Relaxed structures from a DFT study of interstitial O in amorphous Ga-Zn oxide (Ga:Zn = 5:1)

They can include metastable forms and reference structures, such as a clean host or a free molecule. Learned potentials proposed many of the starting structures, and made any amorphous part.

A periodic cell (Ga60O103Zn12), relaxed in r2SCAN:
175
Lattice="12.803 0 0 0 12.803 0 0 0 12.803" pbc="T T T"
O 7.654 9.288 0.015
O 0.377 2.095 0.08
O 2.393 8.146 0.092
Zn 11.766 10.636 0.091
Ga 9.546 3.141 0.267
Ga 2.386 9.935 0.265
O 10.113 1.422 0.394
Ga 3.93 7.204 0.361
O 5.365 0.252 0.579
O 7.629 6.318 0.572
O 9.057 11.768 0.595
Ga 2.109 2.168 0.763
O 11.006 4.252 0.769
O 12.607 7.228 0.868
O 10.47 9.279 0.851
Ga 7.179 12.505 0.937
O 5.531 4.226 1.052
Ga 7.043 7.939 1.142
Ga 5.866 2.153 1.172
O 3.894 10.536 1.322
O 11.956 12.245 1.252
O 2.288 0.351 1.366
Zn 1.156 5.924 1.549
O 1.111 10.496 1.493
O 8.326 3.584 1.574
O 5.241 7.986 1.574
Ga 3.992 12.382 1.577
Ga 7.099 4.981 1.694
Ga 8.735 10.15 1.654
O 3.106 6.102 1.813
Ga 10.206 12.708 1.77
O 7.331 1.283 2.034
Ga 11.465 8.119 1.975
O 4.376 2.21 2.229
O 1.92 3.317 2.192
Zn 3.807 4.143 2.206
O 7.051 11.183 2.214
Ga 0.768 12.34 2.221
Ga 10.966 5.022 2.473
O 8.139 8.588 2.531
O 10.344 6.793 2.737
Ga 4.503 9.301 2.661
O 12.731 5.259 2.907
O 9.873 11.069 2.855
Ga 8.671 2.366 2.996
Ga 1.296 9.588 3.14
O 9.99 1.028 3.199
O 0.1 1.104 3.173
O 7.424 5.722 3.285
O 2.849 8.611 3.259
O 4.59 12.534 3.327
O 12.552 8.649 3.393
O 10.14 3.805 3.514
Ga 3.429 6.616 3.613
Ga 1.253 2.487 3.684
Ga 9.044 7.594 3.822
O 1.197 11.364 3.826
Ga 6.223 11.629 3.824
Ga 4.377 1.462 3.907
O 4.3 4.931 3.91
O 5.407 10 4.112
O 4.989 7.529 4.181
Ga 11.393 0.884 4.455
O 2.792 2.087 4.637
Ga 6.427 6.42 4.585
Ga 9.793 10.653 4.611
Ga 0.347 5.226 4.683
O 1.934 6.208 4.706
O 8.201 2.674 4.774
O 10.181 8.83 4.845
O 5.422 2.477 5.022
O 6.599 0.053 5.133
O 0.513 3.444 5.087
O 7.897 7.386 5.222
Zn 11.962 8.028 5.236
Ga 9.786 3.547 5.3
O 8.064 10.663 5.302
O 10.796 12.013 5.351
Ga 1.424 12.192 5.428
Ga 4.737 4.151 5.512
Ga 4.696 8.87 5.553
O 0.065 0.646 5.706
O 10.936 2.181 5.741
O 11.954 6.102 5.733
O 3.274 10.073 5.721
Ga 6.99 1.822 5.891
O 3.004 0.021 5.993
O 5.852 5.51 6.077
O 0.87 8.422 6.234
Ga 2.116 7.04 6.337
Zn 7.869 8.967 6.262
O 9.627 4.827 6.541
O 3.856 7.453 6.53
Ga 3.008 1.978 6.563
Ga 12.629 2.417 6.624
Ga 7.343 11.859 6.6
O 0.569 11.248 6.815
O 3.542 3.788 6.853
Ga 11.727 12.152 6.943
O 5.998 8.645 6.966
O 8.062 0.681 7.111
O 3.203 10.219 7.199
O 6.669 3.087 7.32
O 5.62 11.39 7.327
Ga 11.256 5.369 7.407
Ga 1.405 9.75 7.353
Ga 3.976 12.174 7.391
Ga 5.465 6.757 7.464
O 1.448 1.873 7.562
O 4.395 1.261 7.653
Zn 8.074 4.472 7.74
O 12.247 3.812 7.813
O 1.728 6.125 7.857
O 7.867 10.487 7.936
O 7.17 6.162 8.196
O 12.015 0.68 8.276
O 11.897 6.981 8.348
O 10.833 11.082 8.281
Zn 3.155 4.835 8.448
O 9.437 8.289 8.506
Ga 6.072 9.99 8.509
Ga 5.528 2.381 8.582
Ga 1.197 0.413 8.841
Ga 8.398 1.294 8.824
O 9.097 2.961 8.77
O 4.417 6.298 8.929
Ga 9.401 10.114 8.882
O 2.797 12.089 8.864
Ga 0.783 7.207 8.958
O 10.136 5.387 9.097
O 1.198 9.07 9.054
Ga 7.899 7.448 9.198
Zn 0.427 3.227 9.411
O 6.685 1.276 9.54
Ga 10.537 7.114 9.65
O 6.509 8.534 9.616
Ga 11.283 12.358 9.648
O 0.32 11.818 9.78
O 9.468 0.219 9.86
O 4.548 3.24 9.912
O 2.068 4.154 9.935
Ga 10.113 3.796 10.021
O 5.339 10.739 10.124
O 1.442 1.606 10.217
Ga 1.101 10.341 10.414
Ga 3.828 11.735 10.381
Ga 3.101 2.252 10.593
Ga 5.097 6.552 10.581
O 1.074 6.818 10.732
O 9.163 10.296 10.694
O 11.762 3.397 10.773
O 8.781 7.109 10.778
O 4.223 0.639 10.864
O 6.241 5.181 11.008
O 11.228 7.886 11.134
Ga 6.031 0.885 11.233
Ga 2.056 5.33 11.31
Zn 6.249 9.44 11.389
O 2.623 10.802 11.414
O 9.04 3.925 11.522
Ga 9.111 12.024 11.451
O 11.111 12.084 11.525
Zn 8.015 5.554 11.622
Ga 5.095 3.968 11.848
O 3.795 5.655 11.849
O 5.094 7.897 11.8
O 7.334 12.54 11.844
Zn 9.479 8.688 11.874
O 0.312 9.647 11.902
Ga 0.081 7.799 11.973
O 6.205 2.464 12.171
O 3.313 2.887 12.344
Zn 11.873 0.804 12.485
Ga 12.415 3.727 12.485
O 0.988 4.879 12.695

A periodic cell (Ga60O103Zn12), relaxed in HSE06:
175
Lattice="12.803 0 0 0 12.803 0 0 0 12.803" pbc="T T T"
O 7.652 9.279 0.016
O 0.38 2.101 0.073
O 2.411 8.16 0.096
Zn 11.755 10.646 0.083
Ga 9.55 3.148 0.276
Ga 2.398 9.942 0.269
O 10.111 1.43 0.401
Ga 3.932 7.205 0.363
O 5.369 0.245 0.591
O 7.611 6.311 0.579
O 9.059 11.771 0.595
Ga 2.104 2.166 0.762
O 11.014 4.247 0.781
O 12.608 7.238 0.859
O 10.473 9.283 0.856
Ga 7.183 12.507 0.939
O 5.528 4.208 1.044
Ga 7.045 7.936 1.145
Ga 5.866 2.14 1.171
O 3.896 10.546 1.329
O 11.957 12.249 1.258
O 2.291 0.355 1.371
Zn 1.154 5.929 1.542
O 1.123 10.506 1.49
O 8.326 3.577 1.577
O 5.244 7.999 1.567
Ga 3.993 12.389 1.585
Ga 7.09 4.966 1.689
Ga 8.736 10.154 1.651
O 3.109 6.11 1.817
Ga 10.206 12.709 1.772
O 7.337 1.284 2.027
Ga 11.471 8.122 1.97
O 4.388 2.207 2.237
O 1.929 3.304 2.193
Zn 3.813 4.14 2.21
O 7.058 11.192 2.218
Ga 0.771 12.341 2.222
Ga 10.972 5.027 2.48
O 8.149 8.587 2.523
O 10.351 6.8 2.735
Ga 4.498 9.3 2.659
O 12.733 5.267 2.913
O 9.861 11.078 2.857
Ga 8.674 2.363 2.996
Ga 1.301 9.595 3.132
O 10.005 1.038 3.191
O 0.113 1.101 3.184
O 7.381 5.679 3.286
O 2.849 8.617 3.256
O 4.59 12.542 3.332
O 12.561 8.653 3.381
O 10.131 3.819 3.515
Ga 3.43 6.613 3.616
Ga 1.266 2.482 3.687
Ga 9.07 7.625 3.82
O 1.196 11.365 3.823
Ga 6.211 11.632 3.817
Ga 4.382 1.468 3.911
O 4.271 4.922 3.924
O 5.407 9.999 4.105
O 4.988 7.526 4.18
Ga 11.399 0.89 4.455
O 2.798 2.075 4.643
Ga 6.431 6.421 4.582
Ga 9.799 10.666 4.613
Ga 0.358 5.231 4.684
O 1.934 6.227 4.713
O 8.213 2.656 4.775
O 10.196 8.845 4.833
O 5.428 2.476 5.026
O 6.611 0.041 5.13
O 0.53 3.451 5.079
O 7.909 7.384 5.194
Zn 11.978 8.029 5.23
Ga 9.788 3.546 5.295
O 8.09 10.658 5.333
O 10.801 12.023 5.351
Ga 1.414 12.194 5.425
Ga 4.74 4.148 5.515
Ga 4.704 8.868 5.55
O 0.063 0.649 5.708
O 10.954 2.195 5.728
O 11.962 6.1 5.732
O 3.293 10.072 5.736
Ga 6.996 1.817 5.891
O 2.991 0.014 5.998
O 5.845 5.517 6.071
O 0.876 8.432 6.244
Ga 2.125 7.061 6.338
Zn 7.861 8.958 6.251
O 9.637 4.812 6.547
O 3.865 7.459 6.532
Ga 3.009 1.972 6.567
Ga 12.643 2.427 6.611
Ga 7.34 11.856 6.606
O 0.557 11.245 6.802
O 3.551 3.778 6.855
Ga 11.725 12.157 6.945
O 6.006 8.644 6.96
O 8.05 0.679 7.117
O 3.191 10.219 7.178
O 6.67 3.077 7.323
O 5.614 11.388 7.328
Ga 11.262 5.364 7.406
Ga 1.396 9.761 7.36
Ga 3.97 12.17 7.387
Ga 5.468 6.758 7.464
O 4.395 1.253 7.647
O 1.446 1.864 7.555
Zn 8.077 4.467 7.745
O 12.26 3.814 7.804
O 1.733 6.154 7.857
O 7.859 10.51 7.958
O 7.172 6.167 8.191
O 12.017 0.67 8.281
O 10.826 11.085 8.279
Zn 3.139 4.843 8.437
O 11.893 6.978 8.351
O 9.428 8.297 8.509
Ga 6.076 10.001 8.513
Ga 5.525 2.369 8.578
Ga 1.193 0.412 8.84
Ga 8.395 1.293 8.826
O 9.088 2.96 8.797
O 4.426 6.289 8.925
Ga 9.395 10.121 8.883
O 2.796 12.091 8.861
Ga 0.775 7.218 8.958
O 10.148 5.382 9.098
O 1.191 9.078 9.055
Ga 7.891 7.454 9.193
Zn 0.428 3.23 9.415
O 6.683 1.272 9.539
Ga 10.526 7.111 9.64
O 6.512 8.545 9.605
Ga 11.28 12.353 9.645
O 0.32 11.814 9.777
O 9.465 0.215 9.857
O 4.545 3.214 9.915
O 2.063 4.17 9.931
Ga 10.111 3.802 10.032
O 5.324 10.73 10.124
O 1.454 1.609 10.204
Ga 1.092 10.34 10.421
Ga 3.819 11.725 10.376
Ga 3.111 2.228 10.599
Ga 5.075 6.52 10.588
O 1.063 6.83 10.732
O 9.177 10.303 10.694
O 11.76 3.404 10.777
O 8.768 7.102 10.766
O 4.228 0.619 10.871
O 6.224 5.162 11.016
O 11.208 7.872 11.13
Ga 6.035 0.878 11.228
Ga 2.045 5.339 11.304
Zn 6.233 9.418 11.384
O 2.614 10.799 11.413
Ga 9.112 12.026 11.449
O 9.052 3.94 11.537
O 11.11 12.097 11.52
Zn 7.999 5.556 11.624
O 5.098 7.87 11.795
Ga 5.087 3.946 11.852
O 3.779 5.652 11.851
Zn 9.467 8.687 11.867
O 0.293 9.643 11.895
O 7.338 12.543 11.85
Ga 0.054 7.801 11.962
O 6.196 2.448 12.172
O 3.312 2.872 12.342
Zn 11.863 0.812 12.501
Ga 12.415 3.73 12.487
O 0.982 4.883 12.688

A periodic cell (Ga60O103Zn12, charge -1, net moment 1 μB), relaxed in r2SCAN:
175
Lattice="12.803 0 0 0 12.803 0 0 0 12.803" pbc="T T T"
O 2.432 8.193 0.061
Ga 2.398 9.988 0.24
Zn 11.863 10.696 0.229
Ga 9.627 3.126 0.301
Ga 3.92 7.222 0.399
O 10.2 1.423 0.525
O 7.571 6.35 0.486
O 5.421 0.203 0.567
O 9.133 11.81 0.68
Ga 2.268 2.087 0.839
O 11.156 4.107 0.81
Ga 6.862 8.007 0.826
O 10.459 9.36 0.925
O 5.495 4.173 1.031
O 12.604 7.416 0.967
Ga 7.263 12.518 0.977
Ga 5.814 2.099 1.178
O 2.39 0.234 1.285
O 3.885 10.485 1.39
O 12.076 12.364 1.44
Ga 7.075 4.962 1.537
O 1.08 10.443 1.502
O 8.404 3.656 1.583
Zn 1.108 6.058 1.571
O 5.181 7.97 1.629
Ga 4.091 12.312 1.617
Ga 8.782 10.17 1.739
O 3.069 6.105 1.854
Ga 10.279 12.737 1.91
O 7.34 1.349 2.027
Ga 11.282 8.101 2.121
O 4.306 2.182 2.237
O 1.912 3.332 2.171
Zn 3.813 4.172 2.243
O 7.091 11.167 2.239
O 7.983 8.539 2.331
O 10.17 6.575 2.413
Ga 0.954 12.255 2.354
Ga 11.037 4.947 2.452
Ga 4.443 9.249 2.779
Ga 8.631 2.439 3.031
O 12.74 5.361 2.962
O 9.891 11.167 2.982
O 7.297 5.723 3.158
Ga 1.187 9.499 3.174
O 9.931 1.091 3.317
O 2.758 8.548 3.298
O 4.769 12.574 3.316
Ga 8.655 7.137 3.389
O 12.488 8.513 3.5
O 0.992 0.864 3.637
O 10.164 3.838 3.578
Ga 3.371 6.661 3.644
Ga 1.381 2.635 3.794
O 9.869 8.672 3.81
O 4.48 5.031 3.904
O 1.272 11.183 3.931
Ga 6.347 11.555 3.919
Ga 4.349 1.426 3.981
O 4.902 7.621 4.248
O 5.182 10.108 4.246
Ga 6.183 6.281 4.521
O 3.017 2.567 4.698
Ga 0.316 5.242 4.747
Ga 9.743 10.456 4.667
O 8.218 2.778 4.823
O 2 6.093 4.816
O 6.919 0.095 5.046
Ga 10.494 0.671 5.023
O 5.483 2.47 5.017
O 0.329 3.44 5.067
O 7.819 7.157 5.053
O 7.87 10.456 5.073
Ga 1.231 12.56 5.26
Ga 9.789 3.682 5.354
O 12.109 12.688 5.426
Ga 4.623 4.082 5.532
Zn 12.101 8.185 5.481
O 3.107 0.128 5.639
Ga 4.586 9.026 5.735
O 12.037 6.227 5.835
O 11.085 9.793 5.825
Ga 7.011 1.867 5.931
Zn 7.581 8.793 5.854
O 9.717 12.026 5.861
O 10.743 2.208 5.99
O 5.731 5.486 6.127
O 1.106 8.548 6.25
Ga 2.145 7.028 6.403
Ga 3 1.993 6.541
Ga 7.765 11.92 6.473
O 9.691 4.916 6.641
O 3.859 7.527 6.628
O 3.457 10.264 6.57
Ga 11.623 11.357 6.673
O 1.245 1.413 6.818
Ga 12.366 2.309 6.883
O 3.499 3.786 6.981
O 6.027 8.669 6.976
O 0.774 11.473 6.974
Ga 4.06 12.1 7.038
O 8.035 0.841 7.182
Ga 1.79 9.952 7.248
O 5.791 11.491 7.155
O 6.638 3.151 7.355
Ga 11.348 5.465 7.49
Ga 5.48 6.782 7.494
O 4.359 1.234 7.6
Zn 8.062 4.502 7.784
O 12.346 3.884 7.85
O 8.036 10.676 7.916
O 1.758 6.184 7.957
O 7.208 6.228 8.196
O 12.116 1.002 8.384
O 11.96 7.131 8.392
Ga 6.249 10.179 8.399
O 10.994 11.139 8.417
Ga 1.175 0.237 8.472
Ga 5.509 2.34 8.559
Zn 3.18 4.87 8.565
O 9.527 8.352 8.559
O 2.875 11.919 8.585
Ga 8.409 1.369 8.893
O 9.084 3.061 8.853
Ga 9.5 10.18 8.893
O 4.468 6.348 9.003
Ga 0.859 7.403 8.963
O 1.399 9.226 8.963
O 10.324 5.431 9.197
Ga 7.948 7.551 9.159
Zn 0.452 3.202 9.457
O 6.619 8.712 9.532
O 6.681 1.296 9.573
O 1.724 1.686 9.552
Ga 11.382 12.571 9.623
Ga 10.591 7.195 9.704
O 0.411 11.983 9.834
O 9.55 0.336 9.909
O 4.553 3.257 9.889
O 2.042 4.222 10.035
O 5.429 10.872 10.025
Ga 10.193 3.825 10.072
Ga 3.829 11.737 10.179
Ga 1.126 10.428 10.369
Ga 3.139 2.206 10.533
Ga 5.146 6.53 10.666
O 9.239 10.375 10.704
O 4.222 0.605 10.802
O 11.819 3.324 10.822
O 1.064 6.978 10.752
O 8.777 7.139 10.758
O 6.25 5.116 11.04
Ga 6.04 0.804 11.247
O 11.202 7.944 11.233
Ga 2.029 5.479 11.323
Zn 6.305 9.585 11.256
O 2.696 10.817 11.347
Ga 9.23 12.078 11.497
O 9.126 3.957 11.579
Zn 8.053 5.56 11.564
O 11.199 12.159 11.568
Ga 5.095 3.871 11.806
O 3.784 5.75 11.876
O 5.325 7.883 11.897
Zn 9.47 8.773 11.889
O 0.339 9.743 11.872
O 7.433 12.569 11.878
Ga 0.061 7.902 12.043
O 6.205 2.4 12.179
O 3.353 2.836 12.298
Ga 12.565 3.684 12.498
Zn 11.963 0.812 12.591
O 0.964 5.012 12.71
O 7.636 9.388 12.695
O 0.58 2.051 12.779

A periodic cell (Ga60O103Zn12, charge -1, net moment 1 μB), relaxed in HSE06:
175
Lattice="12.803 0 0 0 12.803 0 0 0 12.803" pbc="T T T"
O 2.436 8.212 0.063
Zn 11.854 10.704 0.218
Ga 9.622 3.138 0.308
Ga 2.42 9.998 0.251
Ga 3.92 7.234 0.375
O 10.193 1.438 0.544
O 7.557 6.351 0.483
O 5.432 0.199 0.588
O 9.137 11.807 0.686
Ga 2.253 2.091 0.828
O 11.147 4.12 0.815
O 12.608 7.409 0.948
Ga 6.882 8.014 0.857
O 10.46 9.357 0.935
O 5.507 4.167 1.01
Ga 7.269 12.513 0.985
Ga 5.838 2.092 1.168
O 2.397 0.252 1.304
O 3.887 10.503 1.405
O 12.073 12.363 1.441
Ga 7.075 4.96 1.528
O 1.089 10.456 1.487
O 8.399 3.654 1.592
Zn 1.113 6.052 1.558
O 5.179 7.997 1.595
Ga 4.096 12.327 1.635
Ga 8.793 10.172 1.748
O 3.078 6.114 1.846
Ga 10.28 12.737 1.915
O 7.359 1.348 2.022
Ga 11.301 8.095 2.098
O 4.35 2.194 2.233
O 1.94 3.315 2.179
Zn 3.828 4.178 2.23
O 7.993 8.543 2.333
O 7.104 11.174 2.254
O 10.18 6.59 2.439
Ga 0.952 12.261 2.352
Ga 11.04 4.955 2.459
Ga 4.442 9.245 2.777
Ga 8.646 2.433 3.032
O 12.741 5.371 2.958
O 9.894 11.165 2.987
O 7.281 5.731 3.142
Ga 1.187 9.503 3.15
O 9.946 1.088 3.323
O 2.755 8.556 3.285
O 4.765 12.583 3.338
Ga 8.643 7.131 3.38
O 12.484 8.53 3.48
O 0.974 0.855 3.645
O 10.166 3.845 3.577
Ga 3.37 6.665 3.632
Ga 1.401 2.615 3.797
O 9.838 8.686 3.846
O 4.468 5.029 3.908
O 1.259 11.178 3.915
Ga 6.347 11.555 3.929
Ga 4.405 1.46 3.956
O 4.899 7.623 4.219
O 5.181 10.105 4.245
Ga 6.171 6.285 4.507
O 3.037 2.519 4.694
Ga 0.33 5.244 4.739
Ga 9.741 10.488 4.681
O 8.242 2.763 4.824
O 2 6.117 4.806
Ga 10.515 0.675 5.027
O 5.509 2.492 5.015
O 7.806 7.156 5.034
O 6.909 0.096 5.057
O 0.367 3.45 5.051
O 7.871 10.469 5.085
Ga 1.226 12.531 5.257
Ga 9.806 3.674 5.35
O 12.116 12.684 5.449
Ga 4.633 4.085 5.535
Zn 12.121 8.193 5.469
O 3.059 0.098 5.687
Ga 4.587 9.035 5.738
O 12.049 6.223 5.83
Zn 7.575 8.793 5.835
O 11.085 9.8 5.815
Ga 7.025 1.871 5.933
O 9.717 12.043 5.857
O 10.775 2.213 5.98
O 5.733 5.491 6.113
O 1.111 8.556 6.256
Ga 2.152 7.044 6.391
Ga 3 1.973 6.533
Ga 7.761 11.927 6.479
O 9.705 4.903 6.637
O 3.871 7.522 6.598
O 3.459 10.252 6.597
Ga 11.633 11.345 6.68
O 1.247 1.439 6.875
Ga 12.365 2.301 6.921
O 3.502 3.773 6.964
O 6.028 8.668 6.964
O 0.769 11.46 6.978
Ga 4.046 12.092 7.058
O 8.038 0.844 7.186
O 5.779 11.491 7.164
Ga 1.788 9.952 7.26
O 6.643 3.144 7.36
Ga 11.358 5.461 7.486
Ga 5.487 6.783 7.481
O 4.36 1.23 7.596
Zn 8.071 4.502 7.783
O 12.351 3.885 7.858
O 1.761 6.211 7.942
O 8.031 10.693 7.923
O 7.212 6.232 8.181
O 12.114 1.012 8.412
O 11.958 7.122 8.398
Ga 6.249 10.187 8.4
O 10.978 11.148 8.411
Ga 1.176 0.248 8.497
Zn 3.156 4.874 8.532
Ga 5.512 2.328 8.555
O 9.527 8.36 8.56
O 2.87 11.925 8.606
Ga 8.412 1.369 8.894
O 9.079 3.06 8.873
Ga 9.492 10.186 8.892
O 4.473 6.331 8.977
Ga 0.854 7.406 8.961
O 1.397 9.225 8.97
Ga 7.946 7.555 9.141
O 10.324 5.428 9.189
Zn 0.454 3.202 9.478
O 6.628 8.719 9.508
O 6.685 1.288 9.569
O 1.711 1.669 9.617
Ga 11.374 12.566 9.623
Ga 10.58 7.189 9.696
O 0.397 11.966 9.822
O 9.543 0.33 9.908
O 4.557 3.223 9.898
O 2.039 4.241 10.014
O 5.412 10.85 10.024
Ga 10.187 3.836 10.08
Ga 3.826 11.72 10.191
Ga 1.117 10.424 10.373
Ga 3.159 2.169 10.543
Ga 5.112 6.502 10.652
O 1.055 6.981 10.749
O 8.763 7.13 10.735
O 9.254 10.379 10.701
O 4.24 0.579 10.817
O 11.81 3.339 10.832
O 6.229 5.108 11.035
Ga 6.055 0.796 11.24
O 11.177 7.911 11.238
Zn 6.273 9.538 11.248
Ga 2.017 5.478 11.311
O 2.679 10.82 11.356
Ga 9.229 12.075 11.494
O 9.126 3.97 11.589
Zn 8.031 5.565 11.556
O 11.193 12.175 11.567
Ga 5.097 3.85 11.798
O 3.762 5.748 11.869
O 5.281 7.87 11.853
Zn 9.448 8.766 11.875
O 0.301 9.736 11.851
O 7.44 12.57 11.889
Ga 0.04 7.902 12.027
O 6.209 2.387 12.173
O 3.354 2.82 12.296
Ga 12.55 3.693 12.504
Zn 11.945 0.823 12.608
O 0.962 5.004 12.7
O 7.624 9.37 12.681
O 0.562 2.064 12.795

A periodic cell (Ga60O103Zn12, charge -2), relaxed in r2SCAN:
175
Lattice="12.803 0 0 0 12.803 0 0 0 12.803" pbc="T T T"
O 2.395 8.19 0.091
Ga 2.418 9.986 0.247
Zn 11.836 10.681 0.243
Ga 9.613 3.121 0.3
O 7.508 6.343 0.446
Ga 3.901 7.221 0.368
O 10.186 1.416 0.532
O 5.436 0.207 0.571
O 9.133 11.794 0.705
Ga 2.27 2.081 0.841
O 11.143 4.09 0.81
Ga 6.893 8.017 0.866
O 5.503 4.179 1.041
O 12.548 7.433 0.985
O 10.445 9.367 0.951
Ga 7.278 12.52 0.989
Ga 5.831 2.117 1.182
O 2.405 0.233 1.284
O 3.915 10.484 1.386
O 12.08 12.357 1.448
O 1.118 10.459 1.51
O 8.392 3.66 1.581
Ga 7.081 4.991 1.565
Zn 1.079 6.121 1.579
O 5.172 7.965 1.574
Ga 4.109 12.311 1.62
Ga 8.807 10.158 1.813
O 3.052 6.113 1.851
Ga 10.282 12.721 1.928
O 7.347 1.356 2.034
O 4.313 2.182 2.229
O 1.916 3.325 2.169
Zn 3.801 4.182 2.228
Ga 11.252 8.133 2.243
O 10.127 6.567 2.339
O 7.919 8.563 2.325
O 7.103 11.178 2.254
Ga 11.005 4.97 2.437
Ga 0.965 12.252 2.354
Ga 4.498 9.23 2.768
O 12.723 5.34 2.95
Ga 8.645 2.452 3.033
O 9.922 11.16 3.021
O 7.342 5.763 3.166
Ga 1.256 9.506 3.177
O 9.934 1.089 3.319
O 2.822 8.562 3.321
O 4.779 12.576 3.324
Ga 8.735 7.282 3.433
O 12.637 8.451 3.487
O 0.999 0.865 3.629
O 10.167 3.829 3.572
Ga 3.394 6.656 3.643
Ga 1.383 2.636 3.791
O 4.466 5.018 3.891
O 10.062 8.569 3.869
O 1.284 11.191 3.938
Ga 6.363 11.554 3.929
Ga 4.358 1.435 3.968
O 4.945 7.615 4.218
O 5.205 10.107 4.247
Ga 6.249 6.313 4.522
O 3.02 2.556 4.692
Ga 0.31 5.243 4.731
Ga 9.829 10.3 4.654
O 8.217 2.778 4.827
O 1.997 6.091 4.8
O 6.959 0.083 5.047
Ga 10.498 0.664 5.021
O 5.49 2.462 5.021
O 0.336 3.437 5.067
O 7.849 7.192 5.08
O 7.939 10.434 5.071
Ga 9.789 3.687 5.349
Ga 1.24 12.564 5.262
Zn 12.042 8.18 5.39
Ga 4.637 4.09 5.515
O 12.136 12.743 5.457
O 3.106 0.124 5.649
Ga 4.578 9.023 5.72
O 12.043 6.214 5.836
Ga 7.019 1.855 5.937
Zn 7.597 8.812 5.912
O 11.165 9.827 5.884
O 9.761 12.013 5.87
O 10.739 2.211 5.986
O 5.757 5.484 6.101
O 1.077 8.547 6.252
Ga 2.116 7.038 6.385
Ga 7.857 11.907 6.442
Ga 3.014 1.993 6.537
O 9.689 4.914 6.643
O 3.85 7.503 6.573
O 3.44 10.251 6.567
Ga 11.621 11.402 6.697
O 1.261 1.435 6.841
Ga 12.37 2.307 6.867
O 3.513 3.79 6.966
O 6.006 8.662 6.97
O 0.787 11.499 6.996
Ga 4.054 12.086 7.042
O 5.783 11.483 7.141
O 8.047 0.831 7.187
Ga 1.762 9.944 7.236
O 6.642 3.142 7.359
Ga 11.352 5.464 7.487
Ga 5.472 6.776 7.467
O 4.362 1.232 7.603
O 12.342 3.876 7.85
Zn 8.062 4.501 7.781
O 1.745 6.2 7.95
O 8.044 10.674 7.908
O 7.197 6.224 8.187
O 12.118 1.004 8.39
O 11.945 7.121 8.405
Ga 6.247 10.195 8.391
O 10.993 11.157 8.444
Ga 1.177 0.232 8.473
Zn 3.142 4.865 8.542
Ga 5.506 2.339 8.563
O 9.517 8.353 8.556
O 2.882 11.924 8.593
Ga 8.406 1.364 8.899
O 9.075 3.058 8.856
Ga 9.505 10.18 8.899
O 4.447 6.327 8.958
Ga 0.842 7.411 8.966
O 1.385 9.232 8.967
O 10.319 5.42 9.197
Ga 7.934 7.551 9.15
Zn 0.436 3.182 9.458
O 6.61 8.717 9.503
O 6.676 1.291 9.579
O 1.716 1.675 9.576
Ga 11.385 12.582 9.641
Ga 10.569 7.187 9.71
O 9.553 0.352 9.927
O 4.538 3.247 9.887
O 0.416 11.99 9.851
O 2.013 4.232 10.023
O 5.428 10.878 10.022
Ga 10.185 3.82 10.076
Ga 3.827 11.731 10.184
Ga 1.111 10.424 10.381
Ga 3.141 2.189 10.539
Ga 5.097 6.512 10.63
O 8.763 7.12 10.741
O 9.249 10.384 10.707
O 4.222 0.595 10.821
O 11.81 3.316 10.832
O 1.038 6.99 10.763
O 6.219 5.114 11.009
O 11.17 7.957 11.232
Zn 6.244 9.539 11.242
Ga 6.041 0.805 11.26
Ga 1.993 5.478 11.321
O 2.693 10.805 11.349
Zn 8.02 5.549 11.548
Ga 9.235 12.078 11.51
O 9.108 3.95 11.577
O 11.198 12.164 11.582
Ga 5.074 3.884 11.815
O 5.187 7.901 11.804
O 3.758 5.716 11.867
Zn 9.437 8.776 11.903
O 0.314 9.747 11.88
O 7.453 12.598 11.893
Ga 0.018 7.907 12.066
O 6.192 2.412 12.177
O 3.344 2.834 12.298
Ga 12.558 3.684 12.51
Zn 11.955 0.814 12.611
O 7.594 9.353 12.628
O 0.944 5.022 12.723
O 0.576 2.05 12.788
